Relaxed structures from a DFT study of an O vacancy in amorphous Ga-Zn oxide (Ga:Zn = 1:5)

They can include metastable forms and reference structures, such as a clean host or a free molecule. Learned potentials proposed many of the starting structures, and made any amorphous part.

A periodic cell (Ga12O77Zn60, charge +2), relaxed in r2SCAN:
149
Lattice="12.428 0 0 0 12.428 0 0 0 12.428" pbc="T T T"
O 5.838 7.711 0.136
Zn 4.792 9.335 0.287
O 0.075 8.281 0.469
Zn 2.743 11.677 0.565
O 0.699 11.762 0.56
O 9.714 3.429 0.676
O 5.884 3.59 0.659
Zn 5.656 5.749 0.679
Zn 6.593 12.05 0.83
Zn 7.644 7.75 0.854
Zn 7.817 2.794 1.124
O 8.587 11.781 1.102
Zn 9.443 5.37 1.164
O 12.351 5.186 1.26
Zn 0.214 10.039 1.305
Ga 9.232 10.095 1.337
Zn 1.839 4.893 1.361
O 7.663 5.918 1.526
O 2.254 6.938 1.569
O 3.753 10.284 1.599
O 2.627 1.005 1.685
Zn 11.286 3.677 1.958
Zn 0.243 7.044 2.018
Zn 0.732 0.674 2.084
O 10.864 10.172 2.101
Zn 4.593 3.63 2.284
O 8.136 9.002 2.311
Zn 2.75 8.756 2.425
O 5.1 5.496 2.56
O 6.208 12.416 2.639
O 12.312 2.331 2.832
Zn 8.265 0.253 2.943
O 7.99 2.24 2.948
O 2.627 4.192 2.96
O 1.093 9.597 3.048
O 10.122 4.777 3.168
Zn 4.833 11.098 3.188
Zn 6.886 5.604 3.349
Zn 3.344 5.994 3.351
Zn 3.289 1.26 3.655
Ga 11.099 11.074 3.672
O 0.162 12.208 3.759
O 4.742 2.616 3.916
O 12.248 7.012 3.862
O 3.583 7.823 3.86
Zn 6.329 1.597 3.983
Zn 1.162 3.394 4.018
Ga 7.668 8.959 4.034
O 9.81 12.327 3.973
Zn 11.188 1.334 4.107
Zn 8.991 3.412 4.19
O 6.006 9.888 4.219
Zn 1.759 11.031 4.201
O 3.425 11.876 4.278
Ga 11.108 5.698 4.464
O 7.04 7.268 4.462
Zn 5.258 8.143 4.727
Zn 0.126 8.705 4.674
O 7.534 4.505 4.909
O 2.351 2.292 5.168
O 12.354 4.426 5.206
O 11.234 10.035 5.159
O 7.18 0.567 5.344
O 10.144 2.285 5.413
Zn 3.745 3.725 5.388
O 8.384 9.743 5.497
O 2.801 5.578 5.558
Zn 6.853 11.138 5.582
O 10.04 6.479 5.72
Zn 2.745 7.621 5.65
Zn 8.166 6.269 5.783
O 1.698 9.251 5.813
Zn 8.848 0.992 6.232
Zn 1.126 5.473 6.422
Ga 9.884 10.275 6.393
O 4.506 7.735 6.472
Zn 11.6 3.115 6.568
Zn 6.882 3.967 6.684
Zn 2.075 1.268 6.771
O 4.893 4.081 7.021
O 1.164 11.952 7.168
Zn 5.038 6.082 7.259
Ga 1.882 10.271 7.324
O 6.037 10.651 7.273
O 9.045 11.707 7.3
O 7.038 5.961 7.371
Zn 10.666 6.08 7.537
O 0.606 2.31 7.7
O 7.854 2.538 7.656
O 10.46 4.187 7.658
O 0.163 6.411 7.703
Zn 5.051 9.053 7.774
O 10.714 9.573 7.88
Zn 4.698 11.966 7.902
Zn 12.26 0.581 8.2
O 3.571 1.15 8.178
O 3.54 10.345 8.194
O 10.444 1.412 8.417
Ga 9.487 2.986 8.536
Zn 4.055 3.077 8.515
Zn 7.483 10.983 8.553
O 9.307 6.65 8.839
Zn 6.731 1.676 8.894
Ga 7.339 7.078 8.906
O 5.431 7.494 8.943
O 1.239 9.286 8.862
Zn 9.708 8.487 9.126
Zn 9.893 12.173 9.126
Ga 11.97 9.926 9.2
O 2.562 3.952 9.342
Zn 0.565 7.246 9.329
O 7.806 8.955 9.275
O 6.068 12.417 9.31
Zn 0.813 3.004 9.569
O 11.826 11.671 9.68
O 5.688 3 9.934
Zn 2.862 0.677 9.956
Zn 2.829 9.823 10.011
O 11.456 8.411 10.152
O 9.063 3.502 10.268
Zn 6.068 4.784 10.332
O 8.58 11.458 10.282
Zn 9.2 5.494 10.452
O 7.323 6.095 10.52
O 1.346 1.451 10.82
O 11.906 3.717 10.79
Zn 4.922 7.44 10.785
Ga 2.777 4.934 10.857
O 1.355 6.254 10.875
Zn 5.087 11.929 10.918
O 3.154 11.437 11.005
Zn 7.729 9.843 11.055
O 4.486 5.57 11.205
Zn 12.334 0.224 11.399
Ga 10.402 2.878 11.426
O 3.386 8.576 11.358
O 10.584 1.074 11.599
O 4.247 1.244 11.612
Ga 5.675 2.336 11.735
Zn 12.145 5.354 11.738
Zn 8.856 0.274 11.777
O 10.29 6.132 11.961
Zn 10.8 8.031 11.95
O 6.129 10.652 11.964
O 7.199 1.349 12.224
Zn 1.888 7.677 12.195
O 2.532 3.901 12.346
O 9.047 8.955 12.277
Zn 2.522 2.011 12.413

A periodic cell (Ga12O77Zn60, charge +2), relaxed in HSE06:
149
Lattice="12.428 0 0 0 12.428 0 0 0 12.428" pbc="T T T"
O 5.84 7.713 0.135
Zn 4.791 9.344 0.27
O 0.078 8.286 0.468
Zn 2.742 11.68 0.568
O 0.698 11.756 0.556
O 9.717 3.434 0.673
O 5.89 3.593 0.653
Zn 5.673 5.76 0.688
Zn 6.609 12.054 0.83
Zn 7.641 7.763 0.859
Zn 7.821 2.793 1.12
O 8.595 11.778 1.102
Zn 9.45 5.373 1.165
O 12.353 5.184 1.26
Zn 0.208 10.039 1.315
Ga 9.236 10.096 1.342
Zn 1.836 4.888 1.361
O 7.675 5.93 1.528
O 2.254 6.94 1.572
O 3.753 10.278 1.595
O 2.617 1.01 1.679
Zn 11.287 3.679 1.961
Zn 0.245 7.042 2.015
Zn 0.728 0.676 2.077
O 10.861 10.171 2.107
Zn 4.597 3.637 2.295
O 8.142 9.009 2.314
Zn 2.75 8.761 2.439
O 5.109 5.494 2.56
O 6.208 12.414 2.635
O 12.31 2.333 2.834
Zn 8.267 0.259 2.945
O 7.99 2.243 2.943
O 2.626 4.205 2.964
O 1.097 9.602 3.054
O 10.128 4.777 3.17
Zn 4.834 11.098 3.184
Zn 3.35 6.008 3.326
Zn 6.894 5.617 3.35
Zn 3.29 1.263 3.664
Ga 11.102 11.072 3.672
O 0.16 12.205 3.75
O 4.743 2.613 3.916
O 12.229 7.019 3.856
O 3.591 7.824 3.863
Zn 6.329 1.591 3.972
Zn 1.163 3.398 4.023
Ga 7.669 8.963 4.031
O 9.818 12.321 3.958
Zn 11.183 1.327 4.094
Zn 8.987 3.417 4.191
O 6.014 9.89 4.213
Zn 1.753 11.043 4.2
O 3.424 11.875 4.271
Ga 11.107 5.701 4.463
O 7.047 7.277 4.458
Zn 5.264 8.153 4.727
Zn 0.126 8.706 4.678
O 7.535 4.51 4.913
O 2.352 2.296 5.174
O 12.348 4.429 5.207
O 11.234 10.042 5.16
O 7.188 0.562 5.33
O 10.143 2.277 5.405
Zn 3.743 3.73 5.392
O 8.396 9.74 5.486
O 2.793 5.578 5.583
Zn 6.861 11.133 5.586
O 10.04 6.466 5.722
Zn 2.764 7.612 5.653
Zn 8.163 6.273 5.782
O 1.692 9.226 5.833
Zn 8.843 0.992 6.234
Zn 1.116 5.453 6.435
Ga 9.884 10.272 6.388
O 4.522 7.734 6.469
Zn 11.582 3.114 6.566
Zn 6.884 3.975 6.692
Zn 2.068 1.269 6.78
O 4.895 4.082 7.03
O 1.165 11.94 7.159
Zn 5.048 6.088 7.272
Ga 1.879 10.263 7.324
O 6.034 10.647 7.268
O 9.041 11.696 7.291
O 7.043 5.966 7.378
Zn 10.664 6.066 7.537
O 0.594 2.301 7.7
O 7.847 2.538 7.665
O 10.45 4.175 7.665
O 0.159 6.402 7.716
Zn 5.047 9.05 7.773
O 10.707 9.586 7.883
Zn 4.693 11.958 7.899
Zn 12.252 0.571 8.185
O 3.568 1.151 8.181
O 3.535 10.339 8.19
O 10.429 1.4 8.403
Ga 9.482 2.974 8.538
Zn 4.048 3.078 8.515
Zn 7.478 10.978 8.546
O 9.306 6.652 8.84
Zn 6.725 1.682 8.911
Ga 7.341 7.076 8.915
O 5.435 7.491 8.947
O 1.232 9.296 8.867
Zn 9.705 8.485 9.115
Zn 9.894 12.154 9.111
Ga 11.966 9.926 9.197
O 2.558 3.954 9.343
Zn 0.562 7.252 9.329
O 7.805 8.953 9.28
O 6.062 12.413 9.297
Zn 0.811 3.002 9.569
O 11.822 11.668 9.672
O 5.688 2.995 9.949
Zn 2.863 0.675 9.962
Zn 2.825 9.83 10.012
O 11.45 8.421 10.15
O 9.073 3.495 10.266
Zn 6.054 4.784 10.342
O 8.576 11.469 10.278
Zn 9.199 5.491 10.448
O 7.324 6.083 10.512
O 1.346 1.448 10.817
O 11.902 3.715 10.792
Zn 4.911 7.433 10.787
Ga 2.768 4.934 10.854
O 1.356 6.255 10.874
Zn 5.098 11.932 10.913
O 3.166 11.44 11.001
Zn 7.743 9.854 11.056
O 4.473 5.569 11.193
Zn 12.333 0.221 11.396
Ga 10.404 2.88 11.427
O 3.383 8.578 11.353
O 10.588 1.081 11.607
O 4.257 1.24 11.624
Ga 5.677 2.334 11.744
Zn 12.142 5.347 11.742
Zn 8.868 0.269 11.781
Zn 10.804 8.032 11.947
O 10.291 6.136 11.958
O 6.133 10.659 11.965
O 7.2 1.35 12.223
Zn 1.888 7.669 12.197
O 2.525 3.905 12.341
O 9.052 8.966 12.284
Zn 2.524 2.016 12.404

A periodic cell (Ga12O77Zn60, charge +2), relaxed in r2SCAN:
149
Lattice="12.428 0 0 0 12.428 0 0 0 12.428" pbc="T T T"
O 5.847 7.673 0.172
Zn 4.841 9.331 0.276
O 3.153 3.659 0.392
O 0.136 8.175 0.443
O 0.636 11.613 0.518
Zn 2.681 11.568 0.518
Zn 5.869 5.649 0.619
O 9.757 3.46 0.675
O 6.201 3.586 0.659
Zn 6.605 12.104 0.775
Zn 7.571 7.799 1.028
Zn 9.404 5.39 1.062
O 8.657 11.761 1.101
Zn 7.972 2.749 1.197
O 0 5.02 1.323
Zn 0.176 9.907 1.33
Zn 1.871 4.702 1.41
Ga 9.206 10.06 1.385
O 2.498 0.863 1.63
O 7.709 5.959 1.635
O 3.731 10.212 1.589
O 2.309 6.953 1.664
Zn 4.613 3.542 1.902
Zn 0.613 0.545 2.01
Zn 11.209 3.671 2.025
Zn 0.281 6.908 1.962
O 10.833 10.076 2.154
O 7.944 9.192 2.396
O 5.099 5.38 2.49
Zn 2.701 8.765 2.505
O 6.276 12.317 2.65
O 12.187 2.203 2.758
Zn 8.312 0.181 2.896
O 8.051 2.159 3.023
Zn 3.437 6.124 3.112
O 1.047 9.576 3.112
Zn 4.811 11.072 3.071
O 2.4 4.415 3.278
O 10.067 4.705 3.281
Zn 6.83 5.538 3.429
Zn 3.222 1.113 3.471
O 4.674 2.51 3.562
O 11.984 7.042 3.67
Ga 11.076 10.96 3.731
O 0.084 12.154 3.767
Zn 6.314 1.57 3.891
Zn 0.967 3.217 3.942
Zn 11.152 1.227 4.116
O 3.362 7.794 4.077
Ga 7.473 9.059 4.097
O 9.718 12.167 4.123
O 3.48 11.821 4.241
Zn 8.93 3.391 4.318
Zn 1.749 11.048 4.26
O 6.809 7.31 4.38
O 5.842 9.911 4.382
Ga 11.087 5.688 4.47
Zn 0.122 8.57 4.679
Zn 3.587 3.615 4.765
Zn 5.078 8.094 4.875
O 2.222 2.095 4.971
O 7.518 4.558 4.995
O 12.342 4.409 5.181
O 11.212 9.899 5.189
O 7.082 0.628 5.419
O 10.156 2.199 5.421
O 8.477 9.047 5.63
Zn 6.374 11.354 5.566
Zn 8.277 6.998 5.654
O 1.676 9.831 5.841
Zn 1.406 5.405 5.915
O 10.205 6.537 5.875
Zn 2.475 8.051 5.856
Zn 8.937 0.713 6.07
O 3.196 4.907 6.099
O 0.764 7.171 6.328
Ga 9.857 9.983 6.418
Zn 11.594 3.134 6.54
O 4.238 7.719 6.613
Zn 2.155 1.524 6.788
Zn 6.966 4.281 6.807
Zn 4.422 5.929 7.22
O 9.06 11.444 7.245
Zn 11.572 7.371 7.341
O 6.013 10.591 7.269
O 7.657 6.307 7.384
Zn 9.502 5.647 7.528
Ga 1.877 10.512 7.494
O 0.622 2.475 7.739
O 7.778 2.669 7.704
O 10.427 4.074 7.698
O 1.456 12.282 7.745
Zn 4.925 9.069 7.834
O 10.879 9.228 7.819
Zn 4.722 12.008 7.928
O 5.41 4.519 8.001
O 3.707 1.271 8.088
O 10.31 1.273 8.235
Zn 12.21 0.785 8.27
O 3.567 10.427 8.3
Ga 9.429 2.842 8.546
Zn 7.46 10.932 8.55
Zn 4.224 3.063 8.701
Zn 6.724 1.634 8.837
O 10.413 6.692 8.911
Ga 7.145 7.25 8.917
O 1.214 9.468 8.912
O 5.352 7.603 9.043
Zn 9.881 12.047 9.08
Zn 9.7 8.432 9.326
O 7.856 8.946 9.291
Ga 11.952 9.945 9.303
O 6.095 12.37 9.296
Zn 2.499 0.389 9.531
O 11.794 11.759 9.578
Zn 0.945 3.043 9.672
O 2.758 3.753 9.707
Zn 6.21 4.747 9.914
O 5.822 2.86 10.069
Zn 2.779 9.784 10.087
O 7.604 6.015 10.203
O 9.184 3.495 10.262
Zn 9.504 5.497 10.317
O 8.553 11.444 10.265
O 10.926 9.233 10.574
O 1.442 1.377 10.823
O 11.987 3.674 10.842
Zn 4.859 7.358 10.878
O 3.116 11.5 10.945
Zn 5.044 11.958 10.899
Zn 7.779 9.853 11.134
Ga 3.113 4.71 11.208
O 4.81 5.44 11.229
Zn 12.368 0.159 11.371
O 3.396 8.565 11.404
Ga 10.47 2.862 11.451
O 1.683 5.829 11.457
O 10.668 1.065 11.619
Zn 8.975 0.21 11.768
Ga 5.915 2.285 11.803
Zn 12.262 5.316 11.777
O 6.131 10.652 11.949
O 10.408 6.116 11.966
Zn 10.807 8.023 12.01
O 4.606 1.058 12.077
Zn 1.957 7.576 12.219
O 7.43 1.318 12.285
Zn 2.754 1.779 12.294
O 8.935 8.857 12.415

A periodic cell (Ga12O77Zn60, charge +2), relaxed in HSE06:
149
Lattice="12.428 0 0 0 12.428 0 0 0 12.428" pbc="T T T"
O 5.848 7.677 0.172
Zn 4.839 9.335 0.266
O 3.149 3.667 0.389
O 0.136 8.181 0.449
O 0.634 11.61 0.521
Zn 2.676 11.566 0.526
Zn 5.87 5.657 0.628
O 9.757 3.464 0.669
O 6.201 3.584 0.664
Zn 6.613 12.105 0.774
Zn 9.397 5.389 1.037
Zn 7.57 7.805 1.024
O 8.659 11.756 1.098
Zn 7.974 2.742 1.192
O 12.425 5.016 1.319
Zn 0.167 9.909 1.342
Zn 1.871 4.713 1.41
Ga 9.206 10.06 1.386
O 2.492 0.864 1.626
O 7.717 5.967 1.632
O 3.729 10.2 1.588
O 2.304 6.949 1.667
Zn 4.617 3.549 1.908
Zn 0.612 0.547 2.011
Zn 11.204 3.672 2.026
Zn 0.276 6.902 1.957
O 10.826 10.08 2.159
O 7.951 9.191 2.394
O 5.101 5.383 2.494
Zn 2.7 8.759 2.515
O 6.274 12.307 2.646
O 12.184 2.206 2.763
Zn 8.309 0.176 2.894
O 8.053 2.148 3.014
Zn 3.437 6.124 3.11
O 1.046 9.567 3.12
Zn 4.808 11.065 3.07
O 2.396 4.417 3.276
O 10.07 4.688 3.298
Zn 6.837 5.541 3.433
Zn 3.223 1.112 3.472
O 4.672 2.505 3.56
O 11.963 7.032 3.659
Ga 11.08 10.958 3.731
O 0.082 12.148 3.761
Zn 6.315 1.564 3.882
Zn 0.966 3.22 3.946
Zn 11.145 1.219 4.103
O 3.375 7.791 4.08
Ga 7.474 9.053 4.086
O 9.721 12.158 4.114
O 3.473 11.817 4.227
Zn 8.923 3.38 4.321
Zn 1.742 11.042 4.275
O 6.824 7.31 4.389
O 5.853 9.905 4.376
Ga 11.082 5.682 4.471
Zn 0.108 8.556 4.665
Zn 3.574 3.605 4.761
Zn 5.087 8.095 4.879
O 2.217 2.093 4.975
O 7.485 4.516 4.985
O 12.339 4.41 5.187
O 11.217 9.901 5.187
O 7.083 0.615 5.406
O 10.16 2.183 5.42
O 8.487 9.073 5.612
Zn 6.381 11.339 5.57
Zn 8.284 7.043 5.68
Zn 1.398 5.408 5.92
O 10.209 6.545 5.869
Zn 2.489 8.067 5.856
O 1.693 9.841 5.859
Zn 8.935 0.701 6.049
O 3.188 4.907 6.092
O 0.773 7.182 6.312
Ga 9.868 9.989 6.415
Zn 11.583 3.136 6.545
O 4.25 7.719 6.616
Zn 2.149 1.53 6.798
Zn 6.963 4.263 6.806
Zn 4.405 5.92 7.213
O 9.071 11.442 7.242
Zn 11.586 7.376 7.341
O 6.01 10.592 7.272
O 7.663 6.314 7.382
Zn 9.512 5.659 7.516
Ga 1.882 10.517 7.507
O 0.615 2.471 7.742
O 7.772 2.663 7.721
O 10.402 4.069 7.684
Zn 4.921 9.069 7.842
O 10.888 9.235 7.814
O 1.456 12.28 7.751
Zn 4.721 12.006 7.939
O 5.406 4.52 7.998
O 3.707 1.275 8.092
Zn 12.207 0.782 8.271
O 10.313 1.276 8.252
O 3.567 10.428 8.31
Ga 9.424 2.838 8.543
Zn 7.462 10.93 8.545
Zn 4.216 3.068 8.713
Zn 6.718 1.641 8.867
O 10.425 6.689 8.9
Ga 7.149 7.25 8.916
O 1.214 9.476 8.917
O 5.366 7.614 9.054
Zn 9.888 12.042 9.075
Zn 9.713 8.428 9.311
O 7.868 8.94 9.287
Ga 11.955 9.945 9.304
O 6.094 12.367 9.296
Zn 2.495 0.391 9.534
O 11.795 11.752 9.58
Zn 0.946 3.052 9.672
O 2.754 3.773 9.708
Zn 6.194 4.756 9.909
O 5.814 2.866 10.083
Zn 2.777 9.791 10.096
O 7.609 6.008 10.186
O 9.197 3.492 10.256
Zn 9.508 5.494 10.31
O 8.555 11.452 10.261
O 10.932 9.22 10.562
O 1.441 1.381 10.822
O 11.981 3.675 10.839
Zn 4.855 7.358 10.88
O 3.118 11.505 10.948
Zn 5.048 11.961 10.905
Zn 7.789 9.86 11.129
Ga 3.111 4.716 11.212
O 4.805 5.444 11.233
Zn 12.368 0.163 11.374
Ga 10.471 2.862 11.448
O 3.391 8.562 11.404
O 1.683 5.83 11.457
O 10.669 1.071 11.628
Zn 8.978 0.211 11.771
Ga 5.913 2.29 11.812
Zn 12.262 5.309 11.776
O 6.133 10.652 11.949
O 10.408 6.122 11.956
Zn 10.812 8.028 12.009
O 4.609 1.065 12.076
Zn 1.951 7.572 12.221
O 7.427 1.319 12.281
Zn 2.758 1.785 12.297
O 8.94 8.866 12.417

A periodic cell (Ga12O77Zn60, charge +2), relaxed in r2SCAN:
149
Lattice="12.428 0 0 0 12.428 0 0 0 12.428" pbc="T T T"
O 5.819 7.672 0.157
Zn 4.81 9.326 0.282
O 3.136 3.672 0.373
O 0.138 8.173 0.45
O 0.629 11.64 0.529
Zn 2.676 11.574 0.531
Zn 5.818 5.634 0.589
O 9.735 3.46 0.686
O 6.162 3.575 0.659
Zn 6.56 12.096 0.787
Zn 7.563 7.756 0.967
Zn 9.421 5.391 1.129
O 8.602 11.718 1.124
Zn 7.939 2.753 1.216
O 0 5.036 1.327
Zn 0.167 9.923 1.309
Zn 1.866 4.698 1.41
Ga 9.186 10.025 1.386
O 2.491 0.883 1.631
O 7.672 5.918 1.601
O 2.327 6.953 1.641
O 3.719 10.22 1.596
Zn 4.586 3.51 1.914
Zn 0.615 0.552 2.044
Zn 11.223 3.654 1.999
Zn 0.308 6.928 1.978
O 10.825 10.059 2.133
O 8.019 9.042 2.399
O 5.04 5.369 2.458
Zn 2.693 8.769 2.506
O 6.247 12.315 2.659
O 12.174 2.207 2.787
Zn 8.266 0.177 2.927
O 8.001 2.177 3.047
Zn 3.394 6.115 3.13
O 1.028 9.577 3.086
O 10.076 4.739 3.228
Zn 4.811 11.057 3.152
O 2.404 4.386 3.267
Zn 6.755 5.515 3.347
Zn 3.21 1.111 3.48
O 4.675 2.498 3.59
Ga 11.043 10.965 3.706
O 12.175 6.997 3.758
O 0.067 12.146 3.776
Zn 6.28 1.499 3.964
Zn 0.953 3.229 3.961
Zn 11.106 1.232 4.127
O 3.323 7.782 4.087
Ga 7.486 8.972 4.084
O 9.732 12.205 4.065
Zn 1.711 11.041 4.246
O 3.425 11.815 4.24
Zn 8.935 3.406 4.273
O 5.848 9.861 4.342
Ga 11.102 5.706 4.448
O 6.775 7.266 4.394
Zn 0.097 8.62 4.686
Zn 3.575 3.605 4.781
Zn 5.04 8.141 4.873
O 2.205 2.095 4.975
O 7.497 4.579 4.99
O 12.325 4.419 5.198
O 11.147 9.894 5.172
O 7.103 0.551 5.441
O 10.133 2.25 5.434
Zn 8.143 6.484 5.484
O 8.282 9.591 5.595
Zn 6.793 11.117 5.639
O 10.046 6.574 5.67
O 1.597 9.781 5.825
Zn 2.449 8.005 5.865
Zn 1.371 5.35 6.036
O 3.181 4.882 6.128
Zn 8.855 0.901 6.224
Ga 9.839 10.099 6.439
Zn 11.557 3.174 6.566
O 0.832 7.115 6.551
O 4.229 7.709 6.608
Zn 2.145 1.527 6.787
Zn 7.016 4.268 6.875
Zn 4.417 5.92 7.223
O 6.005 10.588 7.315
O 9.078 11.56 7.336
O 7.753 6.261 7.416
Zn 9.759 5.941 7.484
Ga 1.831 10.504 7.463
O 0.625 2.521 7.733
O 7.818 2.608 7.669
O 10.38 4.196 7.659
O 1.417 12.276 7.729
Zn 11.944 7.608 7.778
Zn 4.918 9.066 7.821
O 10.872 9.348 7.864
Zn 4.724 12.002 7.872
O 5.424 4.514 8.003
O 3.691 1.259 8.085
Zn 12.21 0.843 8.27
O 10.329 1.394 8.283
O 3.517 10.413 8.264
Ga 9.435 2.966 8.554
Zn 7.451 10.962 8.591
Zn 4.229 3.053 8.699
Zn 6.735 1.629 8.848
Ga 7.164 7.253 8.881
O 1.13 9.442 8.88
O 10.558 6.82 9.013
O 5.364 7.586 9.014
Zn 9.857 12.179 9.14
O 7.854 8.954 9.293
O 6.066 12.382 9.297
Zn 9.704 8.542 9.372
Ga 11.929 10.084 9.362
Zn 2.487 0.39 9.526
O 11.789 11.874 9.62
Zn 0.942 3.068 9.679
O 2.76 3.765 9.686
Zn 6.219 4.768 9.921
Zn 2.757 9.777 10.05
O 5.848 2.871 10.063
O 7.603 6.056 10.216
O 9.164 3.568 10.272
O 8.55 11.465 10.295
Zn 9.49 5.565 10.354
O 10.943 9.32 10.634
O 1.442 1.403 10.818
O 11.964 3.688 10.84
Zn 4.866 7.373 10.849
O 3.077 11.488 10.93
Zn 5.007 11.95 10.882
Zn 7.742 9.874 11.143
Ga 3.098 4.723 11.191
O 4.798 5.45 11.207
Zn 12.362 0.231 11.419
O 1.664 5.845 11.412
O 3.384 8.564 11.367
Ga 10.437 2.889 11.455
O 10.635 1.093 11.637
Zn 8.963 0.201 11.83
Ga 5.905 2.277 11.797
Zn 12.253 5.33 11.783
O 6.092 10.654 11.944
O 4.583 1.059 12.05
O 10.399 6.136 12.006
Zn 10.809 8.04 12.013
Zn 1.957 7.575 12.206
O 7.411 1.313 12.31
Zn 2.743 1.79 12.293
O 8.911 8.852 12.382

A periodic cell (Ga12O77Zn60, charge +2), relaxed in HSE06:
149
Lattice="12.428 0 0 0 12.428 0 0 0 12.428" pbc="T T T"
O 5.819 7.677 0.159
Zn 4.81 9.334 0.266
O 3.13 3.676 0.361
O 0.131 8.181 0.461
O 0.626 11.641 0.523
Zn 2.672 11.569 0.534
Zn 5.817 5.643 0.593
O 9.737 3.464 0.684
O 6.157 3.576 0.662
Zn 6.564 12.103 0.783
Zn 7.559 7.768 0.972
Zn 9.423 5.392 1.128
O 8.603 11.719 1.122
Zn 7.936 2.757 1.211
O 0 5.043 1.33
Zn 0.151 9.932 1.315
Zn 1.87 4.715 1.399
Ga 9.18 10.03 1.397
O 2.488 0.879 1.622
O 7.678 5.929 1.6
O 2.322 6.951 1.643
O 3.721 10.208 1.594
Zn 4.582 3.52 1.919
Zn 0.616 0.553 2.041
Zn 11.226 3.658 1.996
Zn 0.309 6.93 1.986
O 10.814 10.077 2.146
O 8.02 9.049 2.407
O 5.041 5.374 2.46
Zn 2.698 8.763 2.516
O 6.247 12.31 2.654
O 12.179 2.214 2.783
Zn 8.267 0.188 2.915
O 8.001 2.182 3.042
Zn 3.39 6.113 3.131
O 1.035 9.584 3.077
O 10.09 4.74 3.233
Zn 4.812 11.051 3.152
O 2.413 4.377 3.251
Zn 6.756 5.53 3.343
Zn 3.211 1.105 3.476
O 4.675 2.488 3.583
Ga 11.035 10.986 3.71
O 12.185 7 3.774
O 0.065 12.147 3.771
Zn 6.283 1.491 3.955
Zn 0.96 3.239 3.96
Zn 11.109 1.242 4.112
O 3.321 7.774 4.094
Ga 7.484 8.97 4.086
O 9.731 12.223 4.06
O 3.421 11.808 4.23
Zn 8.932 3.415 4.271
O 5.852 9.855 4.34
Zn 1.707 11.038 4.257
O 6.782 7.27 4.396
Ga 11.112 5.707 4.452
Zn 0.085 8.651 4.649
Zn 3.567 3.586 4.771
Zn 5.04 8.139 4.871
O 2.198 2.088 4.973
O 7.491 4.581 4.992
O 12.329 4.417 5.203
O 11.145 9.915 5.17
O 7.104 0.541 5.434
O 10.133 2.247 5.426
Zn 8.136 6.473 5.495
O 8.294 9.588 5.585
Zn 6.794 11.107 5.643
O 10.042 6.565 5.658
O 1.59 9.762 5.83
Zn 2.45 7.987 5.88
O 3.185 4.857 6.124
Zn 1.368 5.315 6.09
Zn 8.868 0.871 6.185
Ga 9.843 10.086 6.439
Zn 11.54 3.177 6.568
O 0.888 7.073 6.635
O 4.244 7.701 6.608
Zn 2.136 1.526 6.79
Zn 7.025 4.266 6.887
Zn 4.405 5.906 7.211
O 6.003 10.582 7.316
O 9.087 11.548 7.328
O 7.762 6.266 7.424
Zn 9.775 5.95 7.475
Ga 1.822 10.493 7.462
O 0.616 2.515 7.731
O 7.81 2.614 7.69
O 10.364 4.195 7.655
O 1.408 12.262 7.718
Zn 12.003 7.609 7.84
Zn 4.914 9.061 7.823
O 10.885 9.345 7.858
Zn 4.719 11.993 7.873
O 5.423 4.514 8.004
O 3.685 1.259 8.082
Zn 12.204 0.834 8.259
O 10.329 1.394 8.28
O 3.505 10.404 8.257
Ga 9.433 2.96 8.549
Zn 7.45 10.959 8.586
Zn 4.216 3.057 8.705
Zn 6.727 1.639 8.869
Ga 7.169 7.253 8.887
O 1.117 9.443 8.882
O 10.574 6.811 9.009
O 5.38 7.601 9.027
Zn 9.858 12.175 9.125
O 7.868 8.948 9.294
O 6.06 12.382 9.286
Zn 9.717 8.531 9.351
Ga 11.92 10.088 9.361
Zn 2.481 0.387 9.519
O 11.786 11.871 9.617
Zn 0.939 3.075 9.677
O 2.752 3.788 9.68
Zn 6.198 4.774 9.917
Zn 2.753 9.782 10.049
O 5.832 2.873 10.076
O 7.603 6.047 10.207
O 9.178 3.561 10.266
O 8.548 11.479 10.288
Zn 9.487 5.558 10.355
O 10.945 9.306 10.622
O 1.443 1.405 10.807
O 11.964 3.686 10.849
Zn 4.858 7.374 10.853
O 3.081 11.492 10.922
Zn 5.014 11.954 10.882
Zn 7.759 9.882 11.139
Ga 3.092 4.729 11.189
O 4.787 5.454 11.209
Zn 12.362 0.238 11.415
O 1.661 5.846 11.417
O 3.373 8.564 11.364
Ga 10.439 2.89 11.455
O 10.635 1.099 11.644
Zn 8.964 0.207 11.83
Ga 5.899 2.282 11.806
Zn 12.247 5.328 11.787
O 6.098 10.658 11.941
O 10.395 6.142 12.004
Zn 10.807 8.045 12.017
O 4.588 1.059 12.053
Zn 1.946 7.575 12.21
O 7.408 1.32 12.306
Zn 2.748 1.792 12.29
O 8.916 8.867 12.394
